Relaxed structures from a DFT study of Ni(cyclo[C(CHCH3)CHCHCHCH]) adsorbed on Ni(111)

They can include metastable forms and reference structures, such as a clean host or a free molecule. Learned potentials proposed many of the starting structures, and made any amorphous part.

A slab (C7H8Ni65, net moment 38.8 μB), relaxed in rev-vdW-DF2 with the first 32 atoms held:
80
Lattice="9.8909 0 0 -4.9455 8.5658 0 0 0 25" pbc="T T F"
Ni 0 0 6
Ni 2.473 0 6
Ni 4.946 0 6
Ni 7.418 0 6
Ni -1.236 2.141 6
Ni 1.236 2.141 6
Ni 3.709 2.141 6
Ni 6.182 2.141 6
Ni -2.473 4.283 6
Ni 0 4.283 6
Ni 2.473 4.283 6
Ni 4.946 4.283 6
Ni -3.709 6.424 6
Ni -1.236 6.424 6
Ni 1.236 6.424 6
Ni 3.709 6.424 6
Ni 0 1.428 8.019
Ni 2.473 1.428 8.019
Ni 4.946 1.428 8.019
Ni 7.418 1.428 8.019
Ni -1.236 3.569 8.019
Ni 1.236 3.569 8.019
Ni 3.709 3.569 8.019
Ni 6.182 3.569 8.019
Ni -2.473 5.71 8.019
Ni 0 5.71 8.019
Ni 2.473 5.71 8.019
Ni 4.946 5.71 8.019
Ni -3.709 7.852 8.019
Ni -1.236 7.852 8.019
Ni 1.236 7.852 8.019
Ni 3.709 7.852 8.019
Ni 3.705 0.704 10.034
Ni 6.185 0.718 10.019
Ni 8.661 0.722 10.031
Ni 2.46 2.842 10.037
Ni 4.95 2.849 10.028
Ni 1.233 4.98 10.028
Ni 3.722 4.989 10.018
Ni 6.214 4.974 10.049
Ni -2.469 7.137 10.012
Ni 0.01 7.134 10.012
Ni 2.479 7.131 10.009
Ni 4.943 7.149 10.011
Ni 1.242 0.721 10.06
Ni -0.007 2.844 10.06
Ni 7.439 2.872 10.093
Ni -1.226 4.975 10.06
Ni 4.952 0 12.031
Ni 3.712 2.119 12.021
Ni 6.149 2.133 12.02
Ni 2.52 4.283 12.001
Ni 4.951 4.265 12.02
Ni -1.166 6.45 11.98
Ni 1.263 6.427 12.005
Ni 3.699 6.412 12.015
Ni 6.112 6.425 11.954
Ni 2.446 8.521 11.991
Ni 4.94 8.533 12.033
Ni 8.603 2.061 12.131
Ni 1.258 2.152 12.133
Ni 0.066 4.303 12.111
Ni -2.462 8.528 12.082
Ni -2.433 4.333 12.288
Ni -2.522 6.434 13.795
C -0.421 1.625 14.009
C 0.661 2.608 14.016
C 8.206 2.318 14.1
C 0.034 3.935 14.067
C -1.422 3.752 14.183
H -0.282 0.583 14.311
H 7.281 1.854 14.446
H 1.622 2.411 14.503
H 0.526 4.78 14.559
H 5.708 3.628 14.732
C -2.33 4.761 14.699
H -1.745 5.522 15.312
C 6.279 4.313 15.379
H 5.622 5.165 15.605
H 6.499 3.795 16.33

A slab (C7H8Ni65, net moment 38.8 μB), relaxed in rev-vdW-DF2 with the first 32 atoms held:
80
Lattice="9.8909 0 0 -4.9455 8.5658 0 0 0 25" pbc="T T F"
Ni 0 0 6
Ni 2.473 0 6
Ni 4.946 0 6
Ni 7.418 0 6
Ni -1.236 2.141 6
Ni 1.236 2.141 6
Ni 3.709 2.141 6
Ni 6.182 2.141 6
Ni -2.473 4.283 6
Ni 0 4.283 6
Ni 2.473 4.283 6
Ni 4.946 4.283 6
Ni -3.709 6.424 6
Ni -1.236 6.424 6
Ni 1.236 6.424 6
Ni 3.709 6.424 6
Ni 0 1.428 8.019
Ni 2.473 1.428 8.019
Ni 4.946 1.428 8.019
Ni 7.418 1.428 8.019
Ni -1.236 3.569 8.019
Ni 1.236 3.569 8.019
Ni 3.709 3.569 8.019
Ni 6.182 3.569 8.019
Ni -2.473 5.71 8.019
Ni 0 5.71 8.019
Ni 2.473 5.71 8.019
Ni 4.946 5.71 8.019
Ni -3.709 7.852 8.019
Ni -1.236 7.852 8.019
Ni 1.236 7.852 8.019
Ni 3.709 7.852 8.019
Ni 3.709 0.702 10.033
Ni 6.19 0.715 10.02
Ni 8.664 0.725 10.033
Ni 2.459 2.838 10.05
Ni 4.949 2.851 10.023
Ni 1.233 4.981 10.034
Ni 3.714 4.987 10.027
Ni 6.207 4.978 10.04
Ni -2.467 7.135 10.01
Ni 0.011 7.131 10.014
Ni 2.482 7.134 10.017
Ni 4.945 7.147 10.011
Ni 1.247 0.723 10.061
Ni 0.004 2.847 10.058
Ni 7.438 2.871 10.074
Ni -1.223 4.975 10.052
Ni 3.734 2.113 12.015
Ni 6.165 2.127 12.009
Ni 2.516 4.277 12.013
Ni 4.953 4.268 12.019
Ni -1.176 6.449 11.987
Ni 1.268 6.438 12.006
Ni 3.706 6.417 12.019
Ni 6.128 6.429 11.966
Ni 2.468 8.545 12.01
Ni 4.948 8.534 12.021
Ni 0.021 8.562 12.031
Ni 8.626 2.099 12.102
Ni 0.051 4.309 12.109
Ni -2.444 8.508 12.068
Ni 1.272 2.105 12.178
Ni -2.462 4.301 12.197
Ni -2.51 6.15 13.811
C 0.421 1.698 14.067
C -0.983 2.121 14.068
C 1.255 2.872 14.085
C -1.001 3.584 14.116
C 0.382 4.05 14.065
H 0.736 0.718 14.433
H 8.129 1.513 14.532
H 2.27 2.898 14.485
C -2.13 4.413 14.523
H 0.682 5.002 14.512
H 6.192 2.907 14.575
C 6.585 3.725 15.201
H -1.717 5.267 15.185
H 5.756 4.427 15.371
H 6.887 3.305 16.178

A slab (C7H8Ni65, net moment 38.9 μB), relaxed in rev-vdW-DF2 with the first 32 atoms held:
80
Lattice="9.8909 0 0 -4.9455 8.5658 0 0 0 25" pbc="T T F"
Ni 0 0 6
Ni 2.473 0 6
Ni 4.946 0 6
Ni 7.418 0 6
Ni -1.236 2.141 6
Ni 1.236 2.141 6
Ni 3.709 2.141 6
Ni 6.182 2.141 6
Ni -2.473 4.283 6
Ni 0 4.283 6
Ni 2.473 4.283 6
Ni 4.946 4.283 6
Ni -3.709 6.424 6
Ni -1.236 6.424 6
Ni 1.236 6.424 6
Ni 3.709 6.424 6
Ni 0 1.428 8.019
Ni 2.473 1.428 8.019
Ni 4.946 1.428 8.019
Ni 7.418 1.428 8.019
Ni -1.236 3.569 8.019
Ni 1.236 3.569 8.019
Ni 3.709 3.569 8.019
Ni 6.182 3.569 8.019
Ni -2.473 5.71 8.019
Ni 0 5.71 8.019
Ni 2.473 5.71 8.019
Ni 4.946 5.71 8.019
Ni -3.709 7.852 8.019
Ni -1.236 7.852 8.019
Ni 1.236 7.852 8.019
Ni 3.709 7.852 8.019
Ni 1.241 0.702 10.03
Ni 3.721 0.707 10.032
Ni 6.193 0.71 10.016
Ni 8.662 0.707 10.031
Ni 0.006 2.853 10.021
Ni 2.474 2.85 10.018
Ni 4.94 2.874 10.029
Ni 7.426 2.875 10.039
Ni -1.245 4.988 10.041
Ni 1.24 5 10.02
Ni 3.728 4.991 10.046
Ni -2.476 7.121 10.036
Ni 0.006 7.136 10.027
Ni 2.493 7.129 10.031
Ni 6.182 4.976 10.081
Ni 4.968 7.121 10.051
Ni 6.133 2.14 11.947
Ni -1.183 2.139 12.02
Ni 1.247 2.128 12.025
Ni 3.683 2.117 12.012
Ni 0.029 4.278 12.018
Ni 2.441 4.273 12.003
Ni -1.192 6.436 12.006
Ni 1.251 6.429 12.026
Ni 3.698 6.429 12.026
Ni -4.934 8.563 12.039
Ni -2.461 8.558 12.019
Ni 0.018 8.56 12.047
Ni -3.657 6.4 12.123
Ni 2.489 8.562 12.055
Ni 4.89 4.245 12.195
Ni -2.399 4.282 12.208
Ni 7.309 1.611 13.803
C 4.983 5.211 14.026
C 6.353 5.74 14.022
C 5.034 3.784 14.203
C -2.637 4.594 14.199
H 4.114 5.823 14.293
H -3.294 6.718 14.455
H 4.18 3.205 14.558
C 6.425 3.425 14.566
H -1.653 4.728 14.658
C 6.805 2.418 15.499
H 4.968 1.252 15.568
H 7.759 2.586 16.018
C 5.789 1.57 16.227
H 6.257 0.665 16.638
H 5.344 2.125 17.073

A slab (C7H8Ni65, net moment 38.6 μB), relaxed in rev-vdW-DF2 with the first 32 atoms held:
80
Lattice="9.8909 0 0 -4.9455 8.5658 0 0 0 25" pbc="T T F"
Ni 0 0 6
Ni 2.473 0 6
Ni 4.946 0 6
Ni 7.418 0 6
Ni -1.236 2.141 6
Ni 1.236 2.141 6
Ni 3.709 2.141 6
Ni 6.182 2.141 6
Ni -2.473 4.283 6
Ni 0 4.283 6
Ni 2.473 4.283 6
Ni 4.946 4.283 6
Ni -3.709 6.424 6
Ni -1.236 6.424 6
Ni 1.236 6.424 6
Ni 3.709 6.424 6
Ni 0 1.428 8.019
Ni 2.473 1.428 8.019
Ni 4.946 1.428 8.019
Ni 7.418 1.428 8.019
Ni -1.236 3.569 8.019
Ni 1.236 3.569 8.019
Ni 3.709 3.569 8.019
Ni 6.182 3.569 8.019
Ni -2.473 5.71 8.019
Ni 0 5.71 8.019
Ni 2.473 5.71 8.019
Ni 4.946 5.71 8.019
Ni -3.709 7.852 8.019
Ni -1.236 7.852 8.019
Ni 1.236 7.852 8.019
Ni 3.709 7.852 8.019
Ni 1.251 0.698 10.036
Ni 6.174 0.706 10.03
Ni 8.659 0.713 10.025
Ni 0 2.849 10.031
Ni 2.481 2.843 10.03
Ni 4.951 2.85 10.032
Ni 7.419 2.852 10.017
Ni -1.218 5.016 10.029
Ni 1.247 4.992 10.018
Ni 3.716 4.996 10.021
Ni 6.186 5.017 10.039
Ni -0.007 7.132 10.045
Ni 2.481 7.142 10.02
Ni 4.965 7.132 10.042
Ni 3.699 0.698 10.051
Ni -2.461 7.119 10.079
Ni -2.41 4.283 11.945
Ni 4.97 0.007 12.026
Ni 7.417 0.006 12.027
Ni 9.859 0.016 12.007
Ni 1.24 2.138 12.019
Ni 3.714 2.14 12.039
Ni 8.652 2.138 12.046
Ni 0.041 4.26 12.013
Ni 2.478 4.272 12.025
Ni 4.909 4.285 12.02
Ni 1.283 6.414 12.003
Ni 3.694 6.423 12.018
Ni 6.181 2.141 12.055
Ni -2.511 8.546 12.12
Ni -1.165 6.388 12.195
Ni 6.125 6.43 12.202
Ni 6.309 3.761 13.806
C -1.252 7.342 14.029
C -2.621 7.874 14.018
C -1.307 5.915 14.201
C -3.526 6.733 14.194
H -0.382 7.952 14.296
H 2.083 0.29 14.446
H -0.456 5.333 14.554
C -2.701 5.56 14.563
H 5.382 6.87 14.652
C 6.809 4.563 15.507
H -1.249 3.392 15.574
H 5.857 4.738 16.029
C -2.066 3.715 16.235
H 7.356 2.814 16.653
H -1.615 4.273 17.076

A slab (C7H8Ni65, net moment 38.9 μB), relaxed in rev-vdW-DF2 with the first 32 atoms held:
80
Lattice="9.8909 0 0 -4.9455 8.5658 0 0 0 25" pbc="T T F"
Ni 0 0 6
Ni 2.473 0 6
Ni 4.946 0 6
Ni 7.418 0 6
Ni -1.236 2.141 6
Ni 1.236 2.141 6
Ni 3.709 2.141 6
Ni 6.182 2.141 6
Ni -2.473 4.283 6
Ni 0 4.283 6
Ni 2.473 4.283 6
Ni 4.946 4.283 6
Ni -3.709 6.424 6
Ni -1.236 6.424 6
Ni 1.236 6.424 6
Ni 3.709 6.424 6
Ni 0 1.428 8.019
Ni 2.473 1.428 8.019
Ni 4.946 1.428 8.019
Ni 7.418 1.428 8.019
Ni -1.236 3.569 8.019
Ni 1.236 3.569 8.019
Ni 3.709 3.569 8.019
Ni 6.182 3.569 8.019
Ni -2.473 5.71 8.019
Ni 0 5.71 8.019
Ni 2.473 5.71 8.019
Ni 4.946 5.71 8.019
Ni -3.709 7.852 8.019
Ni -1.236 7.852 8.019
Ni 1.236 7.852 8.019
Ni 3.709 7.852 8.019
Ni 1.261 0.709 10.037
Ni 8.649 0.715 10.026
Ni 2.497 2.845 10.021
Ni 4.954 2.842 10.035
Ni -0.006 2.851 10.019
Ni -1.235 4.999 10.027
Ni 1.237 4.984 10.017
Ni 3.718 4.989 10.015
Ni 6.2 4.995 10.021
Ni 0.003 7.145 10.03
Ni 2.478 7.141 10.025
Ni 4.958 7.125 10.004
Ni 3.715 0.707 10.104
Ni 6.173 0.709 10.056
Ni 7.41 2.837 10.055
Ni -2.461 7.172 10.07
Ni 1.252 2.216 11.976
Ni -2.457 4.274 12.024
Ni -0.005 4.282 12.033
Ni 2.483 4.305 12.006
Ni 4.97 4.315 11.999
Ni -3.697 6.416 12.017
Ni -1.236 6.396 12.016
Ni 1.263 6.373 11.995
Ni 3.721 6.403 12.015
Ni 2.502 8.546 12.04
Ni 4.913 8.497 11.955
Ni -1.197 2.121 12.076
Ni 6.176 2.149 12.126
Ni 3.716 2.209 12.106
Ni 0.049 8.472 12.132
Ni 2.45 0.066 12.309
Ni 0.558 1.055 13.791
C 5.782 0.433 14.014
C 5.484 1.863 14.016
C 4.022 1.997 14.062
C -0.402 8.261 14.099
C 3.439 0.649 14.18
H 6.751 0.025 14.318
H -0.472 7.23 14.45
H 6.141 2.594 14.499
H 3.543 2.852 14.549
C 2.108 0.378 14.693
H -2.796 6.772 14.741
H 1.742 1.271 15.299
C -3.097 7.615 15.383
H -4.164 7.481 15.612
H -2.536 7.55 16.333
